Relaxed structures from a DFT study of an O vacancy near the interface of SiO2 on 4H-SiC(11-20)

They can include metastable forms and reference structures, such as a clean host or a free molecule. Learned potentials proposed many of the starting structures, and made any amorphous part.

A periodic cell (C160H8O113Si212, charge +1, net moment 1 μB), relaxed in HSE06:
493
Lattice="10.6618 10.0772 0 -10.6618 10.0772 0 0.455 0.5969 26.1351" pbc="T T T"
C -2.56 12.194 0.545
C 8.104 12.195 0.542
C -4.249 9.524 0.637
C 6.418 9.522 0.621
Si -7.863 10.233 0.635
Si 2.802 10.233 0.639
C -7.836 12.157 0.594
C 2.829 12.156 0.607
Si 4.573 5.194 0.738
C -6.111 7.078 0.671
C 4.552 7.081 0.667
C -0.614 7.229 0.733
Si -4.318 7.622 0.671
Si 6.346 7.623 0.676
Si -2.546 10.291 0.737
Si 8.119 10.29 0.73
Si 4.574 15.268 0.741
Si 1.023 2.638 0.779
C 0.935 4.534 0.793
C -4.325 4.596 0.841
Si -0.737 5.357 0.8
C -9.583 9.514 0.762
C 1.08 9.52 0.764
Si 1.03 12.72 0.802
Si -4.333 12.808 0.786
Si 6.331 12.804 0.785
C 0.938 14.613 0.807
C -4.324 14.677 0.838
Si -0.737 15.43 0.809
C -0.611 17.299 0.754
Si 1.173 7.675 0.898
Si 1.176 17.747 0.904
Si -1.64 2.731 2.148
Si 0.127 0.172 2.233
C -3.389 7.109 2.228
C 7.273 7.109 2.234
Si -1.613 7.774 2.235
C -6.988 9.618 2.206
C 3.676 9.617 2.207
C -1.645 9.66 2.244
C 9.016 9.659 2.241
Si -5.213 10.225 2.179
Si 5.45 10.225 2.169
Si 0.128 10.251 2.237
Si -6.964 12.746 2.194
Si 3.701 12.745 2.2
Si -1.641 12.807 2.152
Si -1.614 17.85 2.245
C 0.12 2.056 2.27
C -1.632 4.623 2.281
C 3.686 4.553 2.254
Si -3.409 5.226 2.324
Si 1.913 5.163 2.299
Si -6.941 7.714 2.26
Si 3.72 7.714 2.257
C -5.201 12.113 2.27
C 0.119 12.134 2.284
C 5.463 12.113 2.27
C 3.686 14.629 2.257
C -1.634 14.698 2.287
Si 1.915 15.242 2.308
Si -3.411 15.303 2.325
C 1.984 7.034 2.379
C 1.987 17.111 2.386
C -4.304 9.616 3.737
C 6.358 9.616 3.732
C -7.869 12.136 3.746
C -2.53 12.165 3.731
C 8.134 12.166 3.728
Si 1.013 2.68 3.8
C -4.311 4.572 3.824
C 1.018 4.561 3.827
Si -0.748 5.214 3.813
Si 4.579 5.2 3.79
C -6.047 7.099 3.783
C -0.744 7.115 3.785
C 4.614 7.099 3.781
Si -4.28 7.732 3.77
Si 1.038 7.72 3.828
Si 6.38 7.732 3.772
C -9.634 9.61 3.772
C 1.029 9.609 3.773
Si -7.862 10.245 3.755
Si 2.801 10.244 3.756
Si -2.535 10.272 3.768
Si 8.127 10.273 3.766
C 2.794 12.136 3.751
Si -4.311 12.759 3.79
Si 1.013 12.758 3.809
Si 6.353 12.759 3.79
C -4.313 14.649 3.825
C 1.018 14.639 3.834
Si -0.749 15.291 3.819
Si 4.581 15.277 3.792
C -0.744 17.192 3.793
Si 1.037 17.798 3.832
Si 0.133 0.168 5.311
C 0.128 2.058 5.33
Si -1.644 2.693 5.295
C -1.642 4.58 5.336
C 3.688 4.572 5.323
Si -3.417 5.207 5.341
Si 1.915 5.202 5.342
C -3.405 7.103 5.313
C 7.256 7.103 5.316
Si -6.96 7.723 5.311
Si -1.636 7.733 5.316
Si 3.701 7.723 5.31
C -6.973 9.612 5.297
C -1.647 9.624 5.306
C 3.69 9.612 5.297
C 9.014 9.624 5.305
Si -5.198 10.243 5.289
Si 0.134 10.244 5.312
Si 5.464 10.243 5.287
C -5.2 12.136 5.321
C 0.127 12.134 5.336
C 5.463 12.136 5.321
Si -6.978 12.759 5.295
Si -1.645 12.769 5.297
Si 3.686 12.76 5.297
C 3.689 14.65 5.325
C -1.643 14.656 5.341
Si -3.418 15.285 5.342
Si 1.916 15.28 5.348
Si -1.637 17.811 5.32
C 1.925 7.097 5.352
C 1.925 17.175 5.356
C -6.074 7.099 6.844
C 4.588 7.098 6.843
Si -4.301 7.726 6.842
Si 6.36 7.726 6.843
C -4.31 9.614 6.834
C 6.352 9.614 6.833
Si -7.864 10.243 6.836
Si -2.535 10.248 6.84
Si 2.799 10.243 6.836
Si 8.127 10.249 6.84
C -7.868 12.137 6.835
C -2.537 12.142 6.841
C 2.795 12.137 6.837
C 8.126 12.142 6.839
Si 1.018 2.685 6.863
C -4.308 4.574 6.87
C 1.024 4.573 6.874
Si -0.749 5.208 6.861
Si 4.58 5.204 6.855
C -0.745 7.104 6.853
Si 1.031 7.725 6.868
C -9.641 9.614 6.853
C 1.022 9.614 6.853
Si -4.314 12.762 6.855
Si 1.018 12.761 6.866
Si 6.35 12.762 6.855
C 1.023 14.65 6.88
C -4.308 14.651 6.871
Si -0.749 15.286 6.865
Si 4.581 15.282 6.856
C -0.745 17.181 6.857
Si 1.03 17.804 6.871
C 0.125 2.063 8.406
Si -1.649 2.688 8.381
C -1.64 4.576 8.391
C 3.691 4.571 8.391
Si -3.414 5.206 8.393
Si 1.916 5.204 8.402
C -3.409 7.101 8.377
C 1.922 7.1 8.398
C 7.253 7.101 8.381
Si -6.965 7.723 8.373
Si -1.636 7.726 8.382
Si 3.696 7.722 8.372
C -6.978 9.611 8.376
C -1.648 9.616 8.379
C 3.685 9.61 8.376
C 9.014 9.616 8.38
Si -5.203 10.243 8.372
Si 0.128 10.246 8.387
Si 5.46 10.243 8.372
C -5.205 12.137 8.393
C 0.125 12.14 8.407
C 5.458 12.137 8.393
Si -6.982 12.76 8.372
Si -1.649 12.764 8.382
Si 3.682 12.759 8.372
C 3.69 14.648 8.392
C -1.641 14.652 8.397
Si -3.416 15.284 8.395
Si 1.918 15.283 8.405
C 1.921 17.178 8.403
Si -1.637 17.805 8.384
Si 0.128 20.325 8.388
Si 1.012 2.686 9.947
C -4.302 4.572 9.931
C 1.029 4.573 9.941
Si -0.744 5.206 9.916
Si 4.583 5.201 9.921
C -6.07 7.094 9.897
C -0.737 7.101 9.915
C 4.593 7.094 9.897
Si -4.295 7.724 9.906
Si 1.033 7.725 9.925
Si 6.365 7.726 9.908
C -9.65 9.618 9.931
C -4.317 9.614 9.913
C 1.013 9.618 9.929
C 6.346 9.614 9.914
Si -7.873 10.24 9.911
Si -2.542 10.242 9.91
Si 2.791 10.239 9.91
Si 8.121 10.246 9.911
C -7.877 12.131 9.9
C -2.546 12.138 9.922
C 2.786 12.131 9.902
C 8.119 12.139 9.921
Si -4.321 12.761 9.931
Si 1.014 12.762 9.943
Si 6.344 12.761 9.931
C -4.302 14.65 9.935
C 1.029 14.65 9.949
Si -0.742 15.285 9.917
Si 4.586 15.278 9.921
C -0.738 17.177 9.92
Si 1.033 17.806 9.929
C -1.627 4.576 11.449
C -3.381 7.1 11.432
C 7.281 7.101 11.439
Si -6.957 7.71 11.42
Si -1.611 7.728 11.448
Si 3.704 7.709 11.42
C -6.987 9.599 11.45
C -1.656 9.617 11.446
C 3.677 9.599 11.449
C 9.006 9.619 11.448
Si -5.223 10.246 11.443
Si 5.441 10.249 11.444
Si -6.999 12.753 11.427
Si 3.67 12.752 11.426
Si -1.615 17.814 11.446
C 0.109 2.077 11.51
Si -1.66 2.689 11.455
C 3.695 4.558 11.456
Si -3.403 5.204 11.455
Si 1.928 5.206 11.471
C 1.931 7.1 11.453
Si 0.119 10.251 11.465
C -5.222 12.139 11.474
C 5.443 12.14 11.475
C 0.107 12.153 11.507
Si -1.661 12.759 11.451
C -1.632 14.648 11.458
C 3.696 14.634 11.459
Si -3.411 15.284 11.459
Si 1.937 15.286 11.472
C 1.928 17.177 11.461
Si 0.119 20.334 11.468
C -6.014 7.031 12.889
C 4.651 7.031 12.891
Si -4.28 7.733 12.937
Si 6.378 7.741 12.941
C -7.932 12.108 12.907
C 2.734 12.107 12.908
Si -0.694 15.315 12.937
C -4.283 4.566 13.009
C 1.081 4.618 13.043
Si -0.711 5.227 12.959
Si 4.59 5.155 12.996
C -0.706 7.111 12.992
Si 1.075 7.737 13
C -4.363 9.624 12.976
C 0.998 9.617 13.003
C 6.303 9.628 12.978
Si -7.901 10.229 12.98
Si -2.585 10.208 12.972
Si 2.767 10.225 12.979
Si 8.081 10.23 12.973
C -2.589 12.109 12.986
C 8.084 12.123 12.986
Si -4.348 12.756 13.027
Si 1.023 12.791 13.039
Si 6.331 12.761 13.026
C -4.287 14.641 13.014
Si 4.603 15.232 12.995
C -0.709 17.187 12.998
Si 1.076 17.822 13.008
C 0.995 19.693 13.006
Si 1.012 2.72 13.059
C 1.083 14.693 13.059
Si -1.686 2.73 14.434
Si -6.806 7.68 14.382
Si 3.859 7.681 14.385
Si -7.099 12.669 14.426
Si 3.576 12.666 14.426
Si -1.697 12.78 14.409
C -1.651 14.665 14.449
C -1.625 4.609 14.465
Si -3.374 5.297 14.481
C -3.402 7.157 14.481
C 2.078 7.205 14.517
C 7.254 7.162 14.498
Si -1.643 7.692 14.512
C -6.956 9.52 14.476
C 3.714 9.523 14.476
C -1.678 9.555 14.458
C 8.983 9.562 14.458
Si 0.036 10.195 14.501
Si 10.697 10.216 14.507
Si -3.413 15.388 14.489
C 2.071 17.275 14.535
Si -1.658 17.794 14.499
C 0.059 2.035 14.593
C 3.724 4.495 14.581
Si 1.989 5.325 14.588
Si -5.225 10.215 14.562
Si 5.443 10.222 14.563
C -5.31 12.115 14.557
C 0.059 12.11 14.574
C 5.36 12.117 14.553
C 3.731 14.568 14.585
Si 2.021 15.4 14.591
H -2.177 9.918 15.364
H 8.486 9.936 15.36
H -7.785 12.163 15.631
H 2.887 12.154 15.626
O -5.911 7.262 15.714
O 4.759 7.27 15.724
O -4.226 5.005 15.842
O 0.959 5.059 15.813
O -0.964 6.922 15.835
O -7.609 9.481 15.785
O -4.465 9.461 15.811
O 3.053 9.479 15.78
O 6.198 9.474 15.819
O -5.173 12.769 15.847
O 5.479 12.761 15.85
O 0.97 15.127 15.849
Si -0.617 15.407 15.8
O -0.965 16.986 15.826
Si -0.647 5.314 15.9
Si -4.376 7.814 15.942
Si 1.789 8.399 15.946
O 0.562 9.46 15.858
O -4.23 15.081 15.863
O 0.552 19.522 15.853
O 0.327 2.434 15.98
Si 6.286 7.835 15.972
O 8.45 12.42 15.954
O -2.178 12.494 15.996
O 0.387 12.509 15.959
Si 5.001 14.348 15.984
Si -5.681 14.35 15.982
Si 1.79 18.486 15.965
Si -0.899 13.062 16.808
Si -0.985 2.813 16.935
O -1.063 4.432 17.203
O 1.685 7.585 17.322
O 4.352 4.596 17.417
O -3.745 7.469 17.39
O 6.933 7.513 17.428
O 4.375 14.662 17.423
O 1.674 17.689 17.355
O -0.998 2.086 18.338
O -0.908 13.109 18.369
Si 1.743 7.751 18.925
Si -3.517 8.089 18.875
Si 7.146 8.147 18.923
O -2.06 8.796 18.924
O 8.597 8.876 18.985
Si -6.12 14.345 18.98
Si 4.568 14.319 18.983
Si 1.741 17.866 18.962
O -4.801 9.047 19.125
O 5.836 9.076 19.148
O -7.35 8.045 19.234
O 3.315 8.007 19.207
O 0.633 8.859 19.308
O 4.016 12.848 19.26
O -6.675 12.882 19.274
O -4.553 14.391 19.344
O 6.125 14.368 19.371
O 0.617 18.967 19.352
O -6.927 10.437 19.64
O 3.647 10.405 19.626
O -0.87 10.92 19.685
O 1.405 6.44 19.816
Si -0.82 9.328 19.827
Si -1.293 12.435 19.817
O 1.429 16.541 19.849
Si -1.341 2.121 19.913
O 3.749 5.309 19.893
Si -6.238 9.026 19.861
Si 4.385 9.017 19.857
O 3.746 15.353 19.882
Si -0.831 19.287 20.007
O -3.508 7.022 20.069
O 7.17 7.096 20.14
O -2.854 12.591 20.118
Si 3.309 11.815 20.248
O 7.775 12.528 20.181
O 1.713 1.981 20.264
Si -7.359 11.824 20.254
O 1.725 12.11 20.287
O 9.704 10.744 20.446
Si -3.791 13.795 20.641
O -0.48 3.207 20.732
Si 6.888 13.775 20.671
Si 2.469 5.692 20.793
Si 2.502 15.775 20.809
O -0.486 13.24 20.934
Si 0.997 2.974 21.321
O -2.902 4.874 21.329
O -2.936 14.973 21.314
O 1.759 4.392 21.407
O -6.029 8.656 21.415
O 4.577 8.651 21.414
O -0.956 8.952 21.382
Si 1.043 13.06 21.398
O 1.764 14.498 21.45
O -0.935 18.499 21.402
Si -3.419 6.38 21.546
Si -3.502 16.455 21.59
O -4.829 13.302 21.741
O -6.943 11.894 21.807
O 3.759 11.86 21.791
O 5.826 13.343 21.784
O 3.011 6.613 22.012
O 3.106 16.675 22.012
O -4.89 6.437 22.228
O 5.647 6.375 22.167
Si -6.19 7.386 22.402
Si 4.393 7.376 22.391
O -2.351 7.092 22.515
Si -5.668 12.312 22.681
Si 5.016 12.298 22.687
O -2.562 17.105 22.726
O 1.012 2.311 22.804
Si -1.641 8.513 22.769
Si -1.672 18.446 22.832
O 1.096 12.366 22.862
O -4.796 11.026 23.04
O 5.916 11.02 23.017
O -2.76 9.568 23.219
O 8 9.596 23.151
O -6.254 7.907 23.923
O 4.388 7.897 23.914
O -0.504 8.381 23.921
Si -3.511 10.767 23.98
Si 7.205 10.751 23.951
O -2.599 12.108 23.964
O 8.089 12.111 23.963
O -6.124 13.037 24.033
O 4.514 12.985 24.045
O -0.532 18.36 23.982
O -0.617 3.777 24.073
O -0.613 13.818 24.07
Si 0.859 3.138 24.183
Si 0.873 13.21 24.221
O 2.219 4.029 24.367
O 2.219 14.12 24.403
O -3.062 4.569 24.459
O -3.055 14.639 24.462
Si -2.01 3.312 24.776
Si -2.013 13.378 24.778
Si 3.636 3.682 25.141
Si 3.643 13.747 25.152
Si -6.703 8.35 25.396
Si 3.959 8.352 25.392
Si -0.353 9.001 25.402
O -4.203 10.51 25.442
O 6.489 10.474 25.406
Si -0.359 19.055 25.424
Si -2.892 5.788 25.539
O -3.216 7.405 25.476
O 7.458 7.408 25.49
O -6.795 9.985 25.5
O 3.874 9.988 25.503
O 9.15 10.11 25.547
Si -2.883 15.865 25.536
O 0.765 2.452 25.65
O 4.312 5.104 25.559
O 0.971 9.971 25.557
O -1.515 10.12 25.551
O 4.33 15.168 25.557
O 0.966 20.028 25.556
O -1.284 5.643 25.706
O 2.472 7.75 25.717
O 0.762 12.532 25.684
O -1.275 15.712 25.708
O 2.474 17.819 25.722
H -4.652 12.984 25.752
H 6.014 12.97 25.752
H 1.915 5.531 26.058
H 1.918 15.606 26.072

A periodic cell (C160H8O113Si212), relaxed in HSE06:
493
Lattice="10.6618 10.0772 0 -10.6618 10.0772 0 0.455 0.5969 26.1351" pbc="T T T"
C -2.558 12.194 0.544
C 8.104 12.195 0.543
C -4.247 9.523 0.626
C 6.417 9.522 0.621
Si -7.862 10.231 0.634
Si 2.801 10.232 0.639
C -7.836 12.155 0.596
C 2.829 12.155 0.604
Si 4.572 5.191 0.737
C -6.11 7.078 0.67
C 4.551 7.079 0.666
C -0.612 7.225 0.744
Si -4.318 7.622 0.674
Si 6.344 7.623 0.676
Si -2.544 10.29 0.733
Si 8.118 10.289 0.731
Si 4.574 15.267 0.74
Si 1.023 2.636 0.779
C 0.935 4.533 0.793
C -4.324 4.597 0.84
Si -0.738 5.355 0.803
C -9.583 9.514 0.76
C 1.08 9.517 0.764
Si 1.029 12.717 0.794
Si -4.331 12.806 0.785
Si 6.331 12.805 0.786
C 0.937 14.612 0.802
C -4.325 14.675 0.837
Si -0.738 15.431 0.807
C -0.611 17.299 0.753
Si 1.174 7.673 0.903
Si 1.176 17.748 0.903
Si -1.641 2.73 2.15
Si 0.127 0.171 2.233
C -3.389 7.109 2.23
C 7.272 7.109 2.232
Si -1.613 7.773 2.241
C -6.988 9.617 2.204
C 3.675 9.616 2.206
C -1.646 9.659 2.242
C 9.015 9.659 2.241
Si -5.213 10.225 2.172
Si 0.127 10.249 2.236
Si 5.45 10.225 2.17
Si -6.964 12.745 2.194
Si 3.7 12.744 2.199
Si -1.641 12.806 2.152
Si -1.614 17.849 2.245
C 0.119 2.055 2.27
C -1.633 4.621 2.283
C 3.685 4.551 2.252
Si -3.409 5.225 2.325
Si 1.912 5.162 2.3
Si -6.941 7.713 2.259
Si 3.72 7.713 2.258
C -5.201 12.113 2.268
C 0.12 12.133 2.279
C 5.463 12.113 2.269
C 3.686 14.629 2.255
C -1.634 14.698 2.284
Si 1.914 15.24 2.305
Si -3.411 15.302 2.324
C 1.985 7.032 2.382
C 1.986 17.11 2.384
C -4.305 9.616 3.732
C 6.358 9.616 3.731
C -7.869 12.136 3.745
C 2.794 12.135 3.749
C -2.529 12.164 3.729
C 8.134 12.165 3.728
Si 1.012 2.679 3.801
C -4.311 4.572 3.824
C 1.018 4.56 3.827
Si -0.749 5.213 3.816
Si 4.579 5.199 3.79
C -6.047 7.099 3.782
C -0.744 7.114 3.788
C 4.614 7.098 3.78
Si -4.28 7.732 3.772
Si 1.038 7.719 3.831
Si 6.381 7.732 3.773
C -9.634 9.609 3.77
C 1.029 9.608 3.772
Si -7.861 10.244 3.755
Si 2.801 10.243 3.756
Si -2.535 10.272 3.768
Si 8.127 10.272 3.768
Si -4.311 12.758 3.79
Si 1.013 12.757 3.807
Si 6.352 12.758 3.791
C -4.313 14.648 3.823
C 1.018 14.638 3.83
Si -0.749 15.29 3.817
Si 4.58 15.277 3.792
C -0.744 17.192 3.791
Si 1.037 17.797 3.832
Si 0.133 0.167 5.313
C 0.128 2.057 5.33
Si -1.645 2.692 5.297
C -1.642 4.579 5.337
C 3.688 4.572 5.322
Si -3.417 5.207 5.343
Si 1.915 5.202 5.344
C -3.405 7.103 5.313
C 7.256 7.103 5.314
Si -6.96 7.723 5.312
Si -1.636 7.733 5.32
Si 3.701 7.722 5.312
C -6.973 9.612 5.295
C -1.647 9.624 5.304
C 3.69 9.611 5.296
C 9.014 9.624 5.305
Si -5.198 10.243 5.289
Si 0.133 10.244 5.314
Si 5.464 10.243 5.289
C -5.2 12.135 5.319
C 0.127 12.134 5.333
C 5.463 12.135 5.32
Si -6.978 12.759 5.296
Si -1.645 12.769 5.297
Si 3.685 12.759 5.298
C 3.689 14.649 5.324
C -1.643 14.656 5.336
Si -3.418 15.284 5.342
Si 1.916 15.28 5.347
Si -1.636 17.81 5.322
C 1.925 7.097 5.352
C 1.925 17.175 5.353
C -6.074 7.098 6.843
C 4.588 7.098 6.843
Si -4.301 7.726 6.844
Si 6.361 7.726 6.845
C -4.31 9.614 6.832
C 6.352 9.614 6.832
Si -7.864 10.243 6.838
Si -2.535 10.248 6.842
Si 2.799 10.243 6.838
Si 8.127 10.248 6.843
C -7.868 12.137 6.834
C -2.537 12.142 6.838
C 2.795 12.137 6.835
C 8.126 12.142 6.839
Si 1.017 2.684 6.865
C -4.307 4.574 6.869
C 1.023 4.572 6.874
Si -0.75 5.208 6.864
Si 4.58 5.204 6.856
C -0.745 7.104 6.854
Si 1.031 7.725 6.871
C -9.641 9.614 6.852
C 1.022 9.614 6.852
Si -4.313 12.762 6.856
Si 1.018 12.761 6.866
Si 6.349 12.762 6.857
C 1.024 14.65 6.875
C -4.308 14.651 6.868
Si -0.75 15.285 6.863
Si 4.581 15.281 6.857
C -0.745 17.182 6.855
Si 1.031 17.803 6.872
C 0.125 2.063 8.405
Si -1.649 2.687 8.385
C -1.64 4.575 8.392
C 3.69 4.571 8.389
Si -3.414 5.206 8.396
Si 1.916 5.204 8.404
C -3.409 7.101 8.378
C 1.922 7.1 8.399
C 7.253 7.101 8.379
Si -6.965 7.722 8.375
Si -1.635 7.727 8.386
Si 3.697 7.722 8.375
C -6.977 9.611 8.375
C -1.647 9.616 8.379
C 3.685 9.61 8.375
C 9.014 9.616 8.38
Si -5.202 10.243 8.375
Si 0.129 10.247 8.39
Si 5.46 10.243 8.376
C -5.205 12.137 8.391
C 0.125 12.14 8.405
C 5.458 12.137 8.392
Si -6.982 12.76 8.373
Si -1.649 12.765 8.384
Si 3.681 12.76 8.375
C 3.691 14.648 8.39
C -1.64 14.653 8.388
Si -3.415 15.283 8.395
Si 1.917 15.282 8.405
C 1.922 17.178 8.4
Si -1.635 17.804 8.388
Si 0.128 20.324 8.39
Si 1.012 2.686 9.949
C -4.301 4.572 9.931
C 1.028 4.573 9.94
Si -0.745 5.205 9.92
Si 4.585 5.201 9.923
C -6.068 7.094 9.896
C -0.737 7.101 9.916
C 4.594 7.094 9.896
Si -4.295 7.724 9.909
Si 1.033 7.727 9.928
Si 6.368 7.724 9.912
C -9.649 9.619 9.929
C -4.316 9.614 9.912
C 1.013 9.619 9.929
C 6.346 9.614 9.914
Si -7.872 10.239 9.913
Si -2.54 10.244 9.914
Si 2.79 10.24 9.913
Si 8.122 10.244 9.916
C -7.877 12.132 9.899
C -2.545 12.139 9.92
C 2.786 12.132 9.9
C 8.119 12.139 9.921
Si -4.32 12.761 9.933
Si 1.012 12.764 9.947
Si 6.343 12.761 9.935
C -4.303 14.65 9.93
C 1.03 14.651 9.941
Si -0.744 15.283 9.915
Si 4.586 15.278 9.924
C -0.737 17.178 9.919
Si 1.033 17.804 9.93
C -3.38 7.1 11.434
C 7.283 7.101 11.438
Si -6.957 7.709 11.422
Si 3.705 7.71 11.423
C -6.985 9.6 11.448
C -1.656 9.618 11.447
C 3.678 9.6 11.449
C 9.007 9.618 11.45
Si -5.222 10.248 11.446
Si 5.442 10.248 11.449
Si -6.997 12.754 11.428
Si 3.667 12.753 11.43
C -1.627 14.653 11.439
C 0.109 2.076 11.508
Si -1.66 2.686 11.459
C -1.628 4.575 11.45
C 3.694 4.559 11.454
Si -3.404 5.203 11.459
Si 1.929 5.207 11.472
C 1.93 7.101 11.454
Si -1.61 7.732 11.452
Si 0.119 10.256 11.469
C -5.221 12.139 11.473
C 5.443 12.14 11.475
C 0.108 12.155 11.503
Si -1.661 12.766 11.456
C 3.697 14.635 11.456
Si -3.404 15.281 11.457
Si 1.931 15.284 11.475
C 1.931 17.178 11.456
Si -1.609 17.809 11.457
Si 0.119 20.332 11.471
C -6.01 7.031 12.888
C 4.652 7.032 12.889
Si -4.278 7.736 12.941
Si 6.385 7.736 12.947
C -7.93 12.108 12.906
C 2.731 12.109 12.905
Si -0.71 15.309 12.949
C -4.283 4.565 13.01
C 1.08 4.617 13.043
Si -0.711 5.228 12.961
Si 4.596 5.155 12.994
C -0.707 7.111 12.993
Si 1.074 7.743 13.002
C -4.36 9.625 12.976
C 0.996 9.62 13.004
C 6.304 9.626 12.979
Si -7.899 10.229 12.981
Si -2.581 10.221 12.977
Si 2.763 10.23 12.981
Si 8.085 10.216 12.985
C -2.585 12.114 12.986
C 8.084 12.116 12.99
Si -4.337 12.759 13.027
Si 6.33 12.758 13.03
C -4.289 14.642 13.005
C 1.082 14.696 13.045
Si 4.599 15.231 12.998
C -0.704 17.188 12.998
Si 1.074 17.818 13.007
C 0.998 19.694 13.004
Si 1.014 2.719 13.059
Si 1.012 12.798 13.052
Si -1.686 2.728 14.434
Si -6.804 7.681 14.382
Si 3.86 7.681 14.384
Si -7.094 12.67 14.425
Si 3.568 12.67 14.425
Si -1.694 12.811 14.425
C -1.635 14.685 14.421
C -1.626 4.608 14.467
Si -3.376 5.299 14.484
C -3.4 7.158 14.486
C 2.078 7.205 14.517
C 7.258 7.156 14.494
Si -1.641 7.701 14.515
C -6.949 9.523 14.476
C 3.713 9.522 14.474
C 8.988 9.539 14.467
C -1.677 9.559 14.46
Si 0.032 10.221 14.508
Si 10.694 10.208 14.507
Si -3.379 15.374 14.476
C 2.078 17.284 14.524
Si -1.637 17.751 14.534
C 0.057 2.032 14.59
C 3.725 4.496 14.578
Si 1.993 5.326 14.586
Si -5.22 10.219 14.564
Si 5.442 10.22 14.565
C -5.308 12.116 14.555
C 0.057 12.12 14.583
C 5.355 12.117 14.555
C 3.726 14.573 14.58
Si 1.994 15.404 14.592
H -2.172 9.934 15.363
H 8.495 9.921 15.368
H -7.788 12.162 15.625
H 2.88 12.157 15.625
O -5.906 7.266 15.717
O 4.757 7.267 15.721
O -4.231 5.007 15.844
O 0.96 5.059 15.811
O -0.963 6.921 15.837
O -7.606 9.48 15.782
O -4.464 9.464 15.815
O 3.055 9.478 15.78
O 6.196 9.467 15.818
O -4.223 15.078 15.845
O 0.978 15.148 15.833
Si -0.645 5.315 15.898
Si 1.785 8.405 15.942
O 0.559 9.457 15.853
O -5.189 12.766 15.851
O 5.476 12.766 15.85
Si -0.657 15.309 15.914
O -0.987 16.939 15.857
O 0.558 19.527 15.855
O 0.33 2.432 15.978
Si -4.372 7.819 15.951
Si 6.29 7.824 15.962
O 8.452 12.421 15.956
O -2.179 12.529 15.987
O 0.36 12.537 15.951
Si -5.669 14.355 15.975
Si 4.991 14.352 15.977
Si 1.789 18.482 15.954
Si -0.917 13.18 16.838
Si -0.98 2.814 16.931
O -1.058 4.432 17.203
O 1.68 7.595 17.324
O 4.364 4.6 17.413
O -3.739 7.483 17.407
O 6.918 7.512 17.431
O 4.37 14.667 17.421
O 1.682 17.7 17.352
O -0.99 2.088 18.337
O -0.902 12.762 18.362
Si 1.728 7.778 18.923
Si -3.508 8.112 18.89
Si 7.136 8.15 18.917
O -2.065 8.852 18.933
O 8.584 8.888 18.985
Si 4.557 14.339 18.982
Si -6.119 14.361 18.977
Si 1.726 17.873 18.953
O -4.812 9.043 19.138
O 3.3 8.026 19.215
O 5.829 9.083 19.152
O -7.368 8.052 19.253
O 0.622 8.896 19.3
O -6.667 12.897 19.284
O 4.019 12.867 19.279
O 0.605 18.977 19.346
O -4.559 14.417 19.364
O 6.116 14.395 19.373
O -6.931 10.448 19.627
O 3.645 10.424 19.626
O 1.388 6.468 19.819
O 1.405 16.547 19.836
Si -1.344 2.126 19.908
O 3.728 5.324 19.875
Si -6.251 9.034 19.865
Si 4.376 9.033 19.857
Si -0.828 9.276 19.904
Si -1.309 12.371 19.865
O 3.735 15.375 19.88
Si -0.842 19.293 20.002
O -3.465 7.065 20.108
O 7.167 7.107 20.143
O -0.919 10.853 20.105
O -2.873 12.593 20.142
O 7.771 12.542 20.164
O 1.719 1.996 20.266
Si -7.353 11.832 20.252
Si 3.297 11.83 20.252
O 1.716 12.129 20.282
O 9.693 10.75 20.448
O -0.485 3.211 20.732
Si -3.794 13.805 20.652
Si 6.879 13.782 20.661
Si 2.456 5.71 20.782
Si 2.481 15.792 20.798
O -0.496 13.305 20.891
Si 0.995 2.988 21.316
O -2.917 4.878 21.333
O -2.941 14.983 21.328
O 1.746 4.41 21.401
O -0.936 8.648 21.379
O -6.047 8.676 21.425
O 4.567 8.666 21.417
Si 1.016 13.086 21.376
O -0.941 18.505 21.399
O 1.763 14.512 21.452
Si -3.453 6.375 21.567
Si -3.507 16.464 21.589
O -6.932 11.881 21.807
O 3.746 11.86 21.798
O -4.841 13.327 21.757
O 5.821 13.335 21.773
O 3.006 6.622 22.006
O 3.061 16.706 22.004
O -4.954 6.412 22.183
O 5.64 6.387 22.166
Si -6.224 7.393 22.392
Si 4.386 7.386 22.386
O -2.463 7.048 22.646
Si -5.658 12.307 22.68
Si 5.009 12.297 22.682
O -2.57 17.114 22.73
O 1.014 2.322 22.799
Si -1.653 8.432 22.797
O 1.069 12.385 22.841
Si -1.675 18.451 22.828
O -4.766 11.027 23.023
O 5.912 11.021 23.017
O -2.7 9.59 23.173
O 8.002 9.604 23.151
O -6.257 7.899 23.921
O 4.38 7.898 23.913
O -0.516 8.33 23.952
Si -3.48 10.76 23.959
Si 7.201 10.754 23.951
O -2.581 12.11 23.965
O 8.087 12.112 23.964
O -6.127 13.009 24.042
O 4.52 12.987 24.045
O -0.534 18.363 23.979
O -0.617 3.778 24.076
O -0.61 13.838 24.08
Si 0.861 3.142 24.181
Si 0.871 13.215 24.209
O 2.223 4.029 24.367
O 2.223 14.117 24.395
O -3.063 4.566 24.464
O -3.058 14.639 24.464
Si -2.01 3.312 24.778
Si -2.009 13.383 24.78
Si 3.639 3.674 25.141
Si 3.644 13.746 25.149
Si -6.702 8.349 25.394
Si 3.956 8.351 25.392
Si -0.355 8.988 25.413
O -4.185 10.488 25.417
O 6.487 10.476 25.406
Si -0.36 19.055 25.422
Si -2.891 5.791 25.537
O -3.214 7.408 25.481
O 7.453 7.409 25.489
O -6.792 9.985 25.5
O 3.872 9.987 25.502
O -1.513 10.114 25.549
O 9.15 10.111 25.548
Si -2.887 15.867 25.535
O 0.768 2.453 25.647
O 4.318 5.097 25.556
O 0.969 9.961 25.557
O 4.33 15.168 25.557
O 0.966 20.029 25.554
O -1.283 5.645 25.707
O 2.47 7.746 25.721
O 0.767 12.529 25.671
O -1.279 15.719 25.708
O 2.474 17.82 25.721
H -4.647 12.974 25.751
H 6.015 12.97 25.753
H 1.915 5.53 26.058
H 1.916 15.606 26.066
